Relaxed structures from a DFT study of interstitial H in amorphous In-Ga-Zn oxide (In:Ga:Zn = 2:2:1)

They can include metastable forms and reference structures, such as a clean host or a free molecule. Learned potentials proposed many of the starting structures, and made any amorphous part.

A periodic cell (Ga28HIn28O98Zn14, charge -1), relaxed in HSE06:
169
Lattice="12.9777 0 0 0 12.9777 0 0 0 12.9777" pbc="T T T"
O 5.088 5.635 0.12
O 7.684 7.649 0.071
Ga 9.156 10.621 0.127
Ga 6.14 11.195 0.193
Zn 4.77 3.569 0.371
In 12.856 10.255 0.387
O 6.059 0.009 0.467
In 3.295 6.654 0.505
H 0.318 1.865 0.582
Zn 1.946 2.361 0.618
O 9.464 3.676 0.68
In 10.917 5.112 0.705
Ga 9.448 7.706 0.766
O 1.909 9.929 0.916
O 3.256 1.025 1.015
O 9.138 0.693 1.14
O 4.693 10.298 1.07
O 7.656 10.85 1.195
O 12.861 12.236 1.189
O 9.877 9.396 1.344
In 6.454 6.67 1.477
Ga 0.469 7.006 1.544
O 12.517 8.571 1.691
O 12.477 5.525 2.003
O 9.787 6.377 1.993
O 4.64 7.519 2.062
In 7.329 0.125 2.169
In 9.633 2.337 2.285
O 1.694 3.396 2.297
O 4.684 3.539 2.322
O 2.118 6.654 2.284
O 7.146 5.009 2.479
Zn 3.889 0.263 2.587
Ga 4.762 9.284 2.63
O 11.571 2.885 2.678
Ga 2.033 10.345 2.739
Ga 0.082 4.03 2.848
Zn 8.17 9.721 2.895
O 7.66 2.179 2.991
O 7.49 7.714 3.012
Ga 12.657 12.29 3.047
Ga 6.355 3.506 3.088
O 5.634 0.142 3.362
Ga 3.181 3.339 3.375
In 11.424 9.438 3.374
O 0.339 10.566 3.356
O 10.999 11.646 3.472
O 2.861 11.812 3.469
In 8.659 5.954 3.637
O 3.177 9.18 3.628
O 8.136 11.836 3.728
O 6.059 9.774 3.759
In 3.244 6.803 3.959
O 0.176 0.726 4.083
O 3.415 1.686 4.171
O 9.576 9.243 4.205
O 9.902 1.253 4.389
Ga 9.697 12.351 4.561
In 11.778 2.144 4.703
O 0.004 4.033 4.667
O 9.199 4.188 4.678
O 2.981 4.639 4.652
Zn 6.554 11.423 4.83
O 6.067 3.315 4.92
O 5.017 6.698 5.039
In 6.668 8.041 5.038
O 12.262 8.248 5.009
Zn 1.807 1.042 5.063
In 5.263 1.184 5.165
In 8.27 2.436 5.324
In 3.398 11.049 5.374
O 8.13 6.625 5.528
O 2.297 7.286 5.722
O 7.22 0.807 5.919
Zn 5.285 4.899 5.891
Ga 0.901 8.406 5.944
O 5.121 12.115 5.925
Zn 9.188 9.868 5.992
O 7.229 9.793 6.131
Ga 12.34 4.601 6.307
O 1.499 10.092 6.282
O 9.717 11.715 6.286
O 2.254 12.604 6.34
Ga 2.353 4.064 6.391
Ga 11.401 7.58 6.545
O 1.796 2.313 6.621
O 11.668 2.915 6.621
O 10.966 5.796 6.572
In 8.858 5.101 6.727
O 4.123 9.594 6.711
Zn 3.932 7.513 6.813
O 11.966 12.897 7.008
O 3.896 4.491 7.244
O 0.917 4.991 7.208
O 10.084 8.623 7.224
O 4.857 1.568 7.308
O 8.75 3.128 7.278
In 0.574 11.713 7.27
O 5.8 7.655 7.442
O 0.019 7.768 7.485
O 6.481 4.816 7.582
In 5.988 9.751 7.824
In 6.577 0.352 7.85
In 2.973 0.912 7.922
Ga 10.295 12.544 7.932
In 12.462 1.756 8.109
In 2.754 9.817 8.307
In 5.242 3.321 8.498
Ga 6.526 6.394 8.506
O 8.411 6.363 8.478
O 8.518 12.91 8.531
In 1.133 6.457 8.708
O 2.851 7.646 8.674
Ga 9.13 8.105 8.658
O 1.057 0.502 8.834
O 6.259 11.567 8.94
O 10.693 1.141 8.973
O 0.935 10.544 8.986
O 3.342 11.98 8.969
O 7.765 9.248 9.133
In 8.929 2.227 9.176
O 6.759 1.97 9.349
O 10.445 11.196 9.359
O 3.176 2.505 9.509
O 4.518 9.63 9.476
O 12.902 2.937 9.811
In 8.286 11.281 9.909
O 10.144 3.824 10.06
O 10.006 7.434 10.091
O 4.908 4.547 10.169
Zn 9.352 5.567 10.212
O 6.046 7.101 10.243
Zn 4.133 7.855 10.204
Ga 4.766 11.404 10.211
Zn 1.471 1.981 10.278
O 1.902 5.197 10.329
In 1.637 11.983 10.342
O 12.754 6.711 10.357
Ga 3.252 3.987 10.65
O 4.902 0.165 10.944
Ga 11.312 11.042 10.936
Ga 11.507 3.008 10.996
Ga 11.449 7.738 11.132
In 7.169 8.63 11.234
O 8.691 2.007 11.425
Zn 6.073 5.432 11.402
In 6.638 1.078 11.521
O 7.949 5.079 11.464
Ga 0.54 5.496 11.535
O 8.855 9.805 11.49
O 11.924 9.419 11.645
O 5.983 10.369 11.555
O 3.218 11.21 11.601
O 12.905 11.787 11.573
O 8.123 12.517 11.568
O 1.644 0.712 11.692
O 11.357 1.369 11.977
O 3.631 8.164 12.078
O 12.231 4.324 12.176
Ga 9.62 0.543 12.312
Zn 3.633 0.236 12.364
Ga 8.159 3.523 12.369
O 3.036 3.588 12.436
O 10.47 11.76 12.482
O 10.738 6.92 12.624
Ga 12.929 0.464 12.675
O 6.439 2.879 12.659
Ga 3.396 9.838 12.769
O 1.227 6.563 12.866
